Relaxed structures from a DFT study of Mg on Ga's site at the As core of the 30° Shockley partial in GaAs (F-43m)

They can include metastable forms and reference structures, such as a clean host or a free molecule. Learned potentials proposed many of the starting structures, and made any amorphous part.

The defect in the dipole's cell (As288Ga287Mg), relaxed in r2SCAN:
576
Lattice="21.4436 -19.6645 0.9696 20.3312 19.6645 -0.8532 0 0 16.0337" pbc="T T T"
As 12.493 9.406 -0.359
Ga 28.723 10.229 -0.287
As 17.195 6.134 -0.185
As 24.151 6.123 -0.153
Ga 19.514 6.94 -0.153
Ga 26.458 6.938 -0.206
As 19.486 9.393 -0.166
As 26.426 9.388 -0.212
Ga 14.827 10.214 -0.233
Ga 21.801 10.203 -0.161
As 14.854 12.676 -0.206
Ga 24.107 13.468 -0.155
As 21.912 2.853 -0.071
Ga 17.259 3.683 -0.119
Ga 24.217 3.671 -0.097
As 21.799 12.655 -0.126
Ga 17.184 13.487 -0.135
As 24.125 15.912 -0.082
Ga 15.234 0.418 0.033
Ga 22.025 0.4 0.046
As 17.25 15.944 -0.047
Ga 19.582 16.777 -0.022
As 13.002 -0.454 0.104
Ga 26.861 -2.857 0.239
Ga 12.984 -2.914 0.27
As 29.294 -6.933 0.403
As 10.762 -3.913 0.448
As 31.641 -3.584 0.396
Ga 10.732 -6.314 0.453
Ga 31.622 -6.066 0.496
As 8.391 -7.005 0.594
Ga 6.084 -2.919 0.677
As 6.138 -0.499 0.812
Ga 33.997 -2.809 0.861
Ga 3.936 0.408 0.946
As 41.22 -0.424 1.104
Ga 38.933 0.411 1.167
As 4.252 2.862 1.222
As 34.161 -0.367 1.286
Ga 6.625 3.685 1.337
As 6.643 6.15 1.38
Ga 34.491 3.747 1.507
As 34.53 6.188 1.538
As 9.621 -0.615 1.648
Ga 8.987 6.936 1.564
Ga 11.329 10.259 1.618
As 11.425 2.801 1.701
As 32.192 2.993 1.678
As 13.69 6.134 1.724
Ga 29.91 6.997 1.672
As 29.893 9.435 1.691
Ga 13.73 3.673 1.798
As 27.623 6.135 1.79
Ga 16.015 6.946 1.804
As 16 9.404 1.784
As 22.963 9.392 1.84
Ga 18.324 10.214 1.836
Ga 25.273 10.209 1.801
As 25.268 12.659 1.83
As 18.432 2.859 1.91
As 25.382 2.857 1.911
Ga 20.743 3.672 1.92
Ga 27.68 3.679 1.851
As 20.679 6.125 1.861
Ga 22.992 6.939 1.852
As 18.339 12.671 1.872
Ga 20.658 13.488 1.889
As 23.219 -0.418 2.048
As 30.042 -0.409 1.955
Ga 11.778 0.364 2.03
Ga 25.52 0.403 2.01
As 20.711 15.945 1.975
Ga 23.03 16.779 1.954
As 16.276 -0.412 2.107
Ga 18.573 0.409 2.067
As 18.734 -16.789 2.213
Ga 21.049 -15.961 2.182
As 21.043 -3.684 2.189
Ga 16.404 -2.865 2.211
Ga 23.356 -2.87 2.193
As 21.113 -13.504 2.258
Ga 16.502 -12.669 2.315
Ga 23.437 -12.689 2.272
As 16.505 -10.219 2.335
As 23.455 -10.23 2.295
Ga 18.815 -9.406 2.293
Ga 25.778 -9.412 2.34
As 18.791 -6.952 2.273
As 25.768 -6.954 2.31
Ga 14.153 -6.153 2.345
Ga 21.103 -6.138 2.259
As 14.111 -3.7 2.296
As 28.052 -3.677 2.286
Ga 30.372 -2.821 2.322
Ga 28.094 -6.134 2.381
Ga 9.563 -2.971 2.356
Ga 32.168 0.653 2.382
As 30.452 -10.251 2.486
Ga 11.878 -9.438 2.464
As 11.86 -6.997 2.486
As 32.793 -6.929 2.536
Ga 7.236 -6.164 2.611
As 7.244 -3.723 2.661
Ga 35.134 -6.148 2.756
As 35.19 -3.69 2.844
Mg 7.511 0.431 2.772
Ga 37.545 -2.89 2.935
As 2.847 -0.422 2.976
Ga 0.564 0.415 3.036
As 37.787 -0.437 3.151
Ga 35.505 0.366 3.252
As 7.831 2.908 3.354
As 35.619 2.855 3.463
Ga 10.162 3.642 3.612
As 10.19 6.116 3.6
Ga 33.382 6.989 3.561
Ga 31.086 3.847 3.691
As 31.053 6.26 3.68
Ga 12.505 6.957 3.702
As 12.504 9.427 3.651
Ga 28.737 10.23 3.714
As 14.922 2.858 3.845
As 28.842 2.861 3.843
As 17.188 6.126 3.826
Ga 26.465 6.95 3.799
As 19.488 9.394 3.842
As 26.433 9.401 3.794
Ga 14.832 10.231 3.776
Ga 21.805 10.209 3.847
As 14.849 12.692 3.806
As 21.917 2.855 3.934
Ga 17.247 3.671 3.894
Ga 24.219 3.672 3.909
As 24.159 6.126 3.853
Ga 19.508 6.938 3.857
As 21.813 12.665 3.881
Ga 17.18 13.493 3.879
Ga 24.127 13.486 3.851
As 24.174 15.94 3.929
Ga 22.06 0.403 4.042
Ga 28.914 0.38 3.98
As 17.235 15.949 3.974
Ga 19.563 16.778 3.992
As 19.766 -0.417 4.061
As 26.628 -0.421 4.058
Ga 15.047 0.412 4.08
As 22.193 -16.786 4.18
Ga 17.581 -15.965 4.233
Ga 24.532 -15.968 4.193
As 17.576 -3.689 4.211
As 24.531 -3.69 4.221
Ga 19.878 -2.869 4.183
As 12.726 -0.433 4.179
As 17.645 -13.506 4.302
As 24.594 -13.506 4.277
Ga 19.956 -12.685 4.269
Ga 26.925 -12.682 4.344
As 19.97 -10.227 4.295
Ga 15.352 -9.411 4.349
Ga 22.288 -9.412 4.294
As 15.328 -6.962 4.334
As 22.268 -6.956 4.273
Ga 17.631 -6.141 4.277
Ga 24.589 -6.144 4.299
Ga 12.93 -2.88 4.289
Ga 26.85 -2.866 4.255
As 13.052 -10.241 4.435
As 26.953 -10.218 4.358
As 29.299 -6.93 4.411
As 31.659 -3.581 4.401
Ga 29.288 -9.404 4.465
Ga 10.666 -6.127 4.473
Ga 31.629 -6.065 4.502
As 10.623 -3.648 4.468
As 8.382 -6.988 4.594
Ga 6.15 -2.871 4.74
Ga 34.039 -2.846 4.855
As 6.349 -0.435 4.892
Ga 32.253 0.648 4.864
Ga 4.074 0.407 4.982
As 41.155 -0.422 5.13
Ga 38.867 0.414 5.206
As 4.262 2.877 5.22
As 34.377 -0.433 5.28
Ga 6.612 3.728 5.288
As 6.642 6.178 5.4
Ga 34.513 3.751 5.485
As 34.539 6.191 5.545
As 32.23 2.973 5.641
Ga 8.991 6.942 5.565
Ga 11.33 10.263 5.628
As 11.38 2.802 5.712
As 13.678 6.119 5.736
Ga 29.905 7.006 5.709
As 29.891 9.442 5.709
Ga 13.715 3.652 5.817
Ga 27.672 3.684 5.829
As 27.618 6.139 5.798
Ga 16.007 6.937 5.815
As 15.997 9.397 5.79
As 22.96 9.388 5.847
Ga 18.323 10.208 5.843
Ga 25.27 10.199 5.811
As 25.258 12.647 5.844
As 30.242 -0.352 5.95
As 18.437 2.858 5.915
As 25.376 2.856 5.92
Ga 20.747 3.671 5.927
As 20.68 6.124 5.867
Ga 22.992 6.936 5.856
As 18.341 12.666 5.877
Ga 20.66 13.487 5.893
Ga 23.028 16.783 5.948
Ga 18.59 0.408 6.038
Ga 25.483 0.402 6.048
As 20.713 15.943 5.975
As 16.299 -0.42 6.051
As 23.193 -0.422 6.074
As 18.719 -16.787 6.225
Ga 21.038 -15.958 6.19
As 21.041 -3.687 6.203
Ga 16.407 -2.872 6.203
Ga 23.352 -2.872 6.205
As 21.109 -13.501 6.267
Ga 16.509 -12.667 6.32
Ga 23.432 -12.681 6.277
As 16.508 -10.218 6.346
As 23.455 -10.222 6.303
Ga 18.817 -9.405 6.303
As 18.79 -6.952 6.285
As 25.777 -6.944 6.318
Ga 14.16 -6.16 6.338
Ga 21.102 -6.14 6.27
As 14.116 -3.709 6.272
As 28.075 -3.657 6.291
Ga 30.401 -2.784 6.321
Ga 11.606 0.393 6.251
Ga 11.877 -9.44 6.435
Ga 25.781 -9.404 6.351
As 11.863 -6.999 6.422
Ga 28.106 -6.12 6.388
As 30.454 -10.247 6.497
As 32.79 -6.926 6.549
Ga 7.231 -6.213 6.628
Ga 9.517 -2.996 6.603
As 7.224 -3.779 6.709
Ga 35.129 -6.145 6.777
As 35.174 -3.686 6.881
As 2.835 -0.414 6.939
Ga 37.524 -2.877 6.957
Ga 0.561 0.424 7.011
Ga 7.294 0.421 6.972
As 9.49 -0.603 7.247
As 37.704 -0.417 7.206
Ga 35.409 0.443 7.34
As 7.746 2.848 7.312
As 35.601 2.9 7.484
Ga 10.135 3.597 7.636
As 10.152 6.082 7.611
Ga 33.375 6.993 7.566
Ga 31.088 3.727 7.677
As 31.073 6.178 7.676
Ga 12.484 6.933 7.71
As 12.492 9.408 7.658
Ga 28.726 10.221 7.727
As 28.815 2.884 7.841
As 17.195 6.134 7.833
Ga 26.458 6.937 7.81
As 26.427 9.387 7.804
Ga 14.826 10.214 7.783
As 14.853 12.676 7.811
Ga 29 0.44 7.914
As 14.946 2.854 7.851
As 21.913 2.852 7.944
Ga 17.258 3.681 7.898
Ga 24.218 3.671 7.919
As 24.151 6.123 7.863
Ga 19.514 6.942 7.865
As 19.488 9.396 7.851
Ga 21.804 10.208 7.856
As 21.805 12.663 7.891
Ga 17.184 13.487 7.883
Ga 24.116 13.48 7.861
As 24.137 15.933 7.938
As 26.7 -0.409 8.033
As 17.248 15.944 7.971
Ga 19.578 16.777 7.996
As 12.958 -0.455 8.136
As 19.725 -0.416 8.077
Ga 15.205 0.413 8.059
Ga 22.025 0.4 8.061
As 22.193 -16.78 8.181
Ga 17.581 -15.959 8.248
Ga 24.529 -15.954 8.186
As 17.562 -3.686 8.22
As 24.542 -3.683 8.227
Ga 19.866 -2.868 8.192
As 17.643 -13.502 8.313
As 24.591 -13.496 8.282
Ga 19.956 -12.684 8.279
As 19.974 -10.227 8.304
Ga 22.291 -9.411 8.305
As 15.315 -6.961 8.344
As 22.275 -6.954 8.281
Ga 17.621 -6.14 8.286
Ga 24.595 -6.139 8.306
Ga 12.984 -2.916 8.29
Ga 26.862 -2.857 8.256
Ga 26.921 -12.673 8.359
As 13.032 -10.223 8.439
As 26.95 -10.213 8.374
Ga 15.341 -9.413 8.357
As 29.295 -6.93 8.423
As 31.642 -3.583 8.414
Ga 29.286 -9.404 8.475
Ga 10.73 -6.302 8.473
Ga 31.623 -6.065 8.515
As 10.753 -3.893 8.47
As 8.395 -7.013 8.606
Ga 6.103 -2.901 8.732
Ga 33.997 -2.807 8.878
As 6.13 -0.431 8.917
Ga 3.894 0.44 8.997
As 41.206 -0.423 9.129
Ga 38.923 0.413 9.188
As 4.22 2.884 9.233
As 34.159 -0.366 9.3
Ga 6.586 3.685 9.305
As 6.636 6.146 9.403
Ga 34.491 3.746 9.523
As 34.53 6.187 9.553
Ga 8.982 6.929 9.58
Ga 11.326 10.253 9.637
As 11.424 2.809 9.702
As 32.191 2.993 9.694
As 13.687 6.13 9.739
Ga 29.912 6.992 9.687
As 29.896 9.428 9.705
As 9.576 -0.622 9.775
Ga 13.739 3.672 9.815
As 27.623 6.133 9.806
Ga 16.014 6.944 9.822
As 15.999 9.402 9.801
Ga 25.272 10.202 9.818
As 25.264 12.652 9.847
As 18.433 2.857 9.926
As 25.383 2.856 9.927
Ga 20.744 3.671 9.936
Ga 27.681 3.678 9.867
As 20.679 6.124 9.877
Ga 22.991 6.936 9.868
As 22.961 9.389 9.856
Ga 18.323 10.212 9.853
As 18.338 12.67 9.889
Ga 20.658 13.487 9.906
As 30.041 -0.408 9.972
Ga 25.521 0.403 10.025
As 20.708 15.944 9.992
Ga 23.026 16.775 9.973
As 16.278 -0.416 10.117
As 23.221 -0.419 10.062
Ga 11.762 0.393 10.077
Ga 18.575 0.408 10.079
As 18.73 -16.788 10.232
Ga 21.044 -15.957 10.199
As 21.045 -3.686 10.205
Ga 16.409 -2.869 10.225
Ga 23.356 -2.87 10.209
As 21.109 -13.501 10.277
Ga 16.502 -12.671 10.33
Ga 23.431 -12.685 10.29
As 23.452 -10.227 10.315
Ga 18.815 -9.407 10.309
As 18.792 -6.954 10.288
As 25.767 -6.951 10.331
Ga 21.104 -6.14 10.275
As 14.118 -3.707 10.308
As 28.051 -3.677 10.304
Ga 30.372 -2.821 10.34
As 16.506 -10.221 10.35
Ga 25.775 -9.407 10.365
Ga 14.159 -6.16 10.359
Ga 28.094 -6.133 10.4
Ga 9.556 -3.014 10.406
Ga 32.167 0.654 10.399
As 30.449 -10.257 10.506
Ga 11.88 -9.446 10.475
As 11.866 -7.005 10.495
As 32.791 -6.934 10.554
Ga 7.237 -6.205 10.625
As 7.252 -3.764 10.678
Ga 35.131 -6.151 10.774
Ga 7.492 0.411 10.78
As 35.186 -3.693 10.861
Ga 37.54 -2.891 10.952
As 2.821 -0.425 11.004
Ga 0.541 0.42 11.063
As 37.777 -0.437 11.17
Ga 35.497 0.367 11.27
As 7.797 2.825 11.301
As 35.617 2.856 11.481
Ga 10.172 3.581 11.636
As 10.163 6.07 11.617
Ga 33.382 6.986 11.577
Ga 31.086 3.846 11.709
As 31.052 6.26 11.697
Ga 12.49 6.929 11.719
As 12.492 9.405 11.668
Ga 28.741 10.215 11.729
As 17.188 6.126 11.842
Ga 26.465 6.947 11.815
As 26.433 9.396 11.811
Ga 14.823 10.218 11.793
As 14.843 12.682 11.822
As 14.927 2.854 11.861
As 28.842 2.861 11.86
Ga 17.251 3.67 11.91
Ga 24.22 3.671 11.926
As 24.159 6.124 11.869
Ga 19.509 6.938 11.874
As 19.488 9.394 11.859
Ga 21.806 10.21 11.865
As 21.816 12.667 11.898
Ga 17.175 13.487 11.896
Ga 24.131 13.487 11.87
As 24.182 15.945 11.944
Ga 28.912 0.38 11.997
As 21.918 2.854 11.95
As 17.229 15.943 11.99
Ga 19.556 16.773 12.008
As 19.771 -0.418 12.072
As 26.626 -0.42 12.075
Ga 15.062 0.408 12.091
Ga 22.063 0.403 12.056
As 22.186 -16.783 12.199
Ga 24.52 -15.958 12.216
As 17.579 -3.691 12.227
As 24.53 -3.687 12.239
Ga 19.88 -2.87 12.199
As 12.745 -0.442 12.189
Ga 17.579 -15.963 12.252
As 17.642 -13.504 12.321
As 24.588 -13.5 12.298
Ga 19.953 -12.684 12.288
As 19.968 -10.226 12.313
Ga 22.285 -9.412 12.314
As 15.331 -6.966 12.35
As 22.267 -6.956 12.291
Ga 17.634 -6.143 12.293
Ga 24.586 -6.141 12.318
Ga 12.944 -2.891 12.302
Ga 26.849 -2.865 12.273
Ga 26.923 -12.69 12.368
As 13.054 -10.245 12.448
As 26.952 -10.225 12.379
Ga 15.353 -9.414 12.365
As 29.298 -6.933 12.43
As 31.657 -3.584 12.418
Ga 29.286 -9.409 12.484
Ga 10.678 -6.155 12.487
Ga 31.628 -6.068 12.52
As 10.645 -3.682 12.488
As 8.39 -7.007 12.609
Ga 6.174 -2.907 12.731
As 6.416 -0.445 12.83
Ga 34.036 -2.847 12.872
Ga 32.251 0.649 12.882
Ga 4.09 0.406 12.966
As 41.136 -0.425 13.148
Ga 38.853 0.416 13.225
As 4.256 2.865 13.235
As 34.374 -0.433 13.299
Ga 6.611 3.66 13.318
As 6.65 6.129 13.402
Ga 34.511 3.752 13.504
As 34.537 6.192 13.564
Ga 8.989 6.923 13.587
Ga 11.326 10.254 13.645
As 11.389 2.783 13.736
As 32.228 2.973 13.659
Ga 29.905 7.005 13.728
As 29.891 9.44 13.73
Ga 13.721 3.648 13.833
Ga 27.671 3.684 13.847
As 13.676 6.113 13.753
As 27.618 6.139 13.815
Ga 16.006 6.935 13.83
As 15.995 9.395 13.807
Ga 25.269 10.196 13.826
As 18.439 2.858 13.932
As 25.375 2.856 13.937
Ga 20.748 3.671 13.943
As 20.681 6.124 13.884
Ga 22.993 6.934 13.873
As 22.959 9.386 13.864
Ga 18.321 10.206 13.86
As 25.258 12.642 13.861
As 18.339 12.664 13.893
Ga 20.659 13.485 13.909
As 30.24 -0.352 13.967
Ga 18.603 0.408 14.05
As 20.713 15.941 13.987
Ga 23.03 16.78 13.965
As 16.317 -0.421 14.06
As 23.191 -0.42 14.092
Ga 25.482 0.403 14.065
As 18.718 -16.787 14.244
Ga 21.038 -15.957 14.214
As 21.04 -3.686 14.221
Ga 16.412 -2.873 14.219
Ga 23.35 -2.871 14.223
As 21.106 -13.5 14.286
Ga 16.507 -12.666 14.339
Ga 23.429 -12.683 14.302
As 23.454 -10.223 14.322
Ga 18.815 -9.405 14.322
As 18.789 -6.952 14.304
As 25.776 -6.945 14.335
Ga 21.101 -6.139 14.289
As 14.123 -3.713 14.289
As 28.074 -3.658 14.308
Ga 30.4 -2.785 14.338
Ga 11.64 0.373 14.255
As 16.506 -10.217 14.365
Ga 25.78 -9.405 14.369
As 11.87 -7.014 14.439
Ga 14.163 -6.164 14.354
Ga 28.105 -6.12 14.405
As 30.451 -10.262 14.513
Ga 11.88 -9.451 14.451
As 32.788 -6.933 14.565
Ga 7.234 -6.227 14.637
Ga 9.535 -3.03 14.607
As 7.235 -3.799 14.711
Ga 35.127 -6.15 14.794
As 35.173 -3.69 14.897
As 2.845 -0.419 14.929
Ga 37.523 -2.879 14.974
Ga 0.567 0.421 15.008
Ga 7.348 0.395 14.967
As 9.544 -0.639 15.197
As 37.701 -0.419 15.226
As 7.764 2.825 15.346
Ga 35.406 0.443 15.359
As 35.601 2.9 15.501
As 10.155 6.072 15.631
Ga 33.374 6.994 15.586
Ga 10.152 3.584 15.666
Ga 31.087 3.728 15.695
As 31.072 6.18 15.696
Ga 12.484 6.93 15.729
Ga 28.999 0.44 15.931
As 14.949 2.856 15.87
As 28.814 2.885 15.858
As 19.724 -0.414 16.096
As 26.698 -0.408 16.051
As 22.201 -16.785 16.199
Ga 24.543 -15.97 16.225
As 17.56 -3.684 16.241
As 24.541 -3.682 16.244
Ga 19.865 -2.866 16.21
Ga 17.58 -15.959 16.267
As 17.642 -13.501 16.332
As 24.596 -13.508 16.298
Ga 19.955 -12.683 16.299
As 19.973 -10.226 16.322
Ga 22.29 -9.41 16.323
As 22.274 -6.954 16.298
Ga 17.619 -6.138 16.305
Ga 24.594 -6.138 16.323
Ga 26.929 -12.693 16.367
As 26.953 -10.227 16.381
Ga 15.339 -9.411 16.377
As 15.313 -6.959 16.365
As 13.03 -10.222 16.461
Ga 29.286 -9.408 16.488
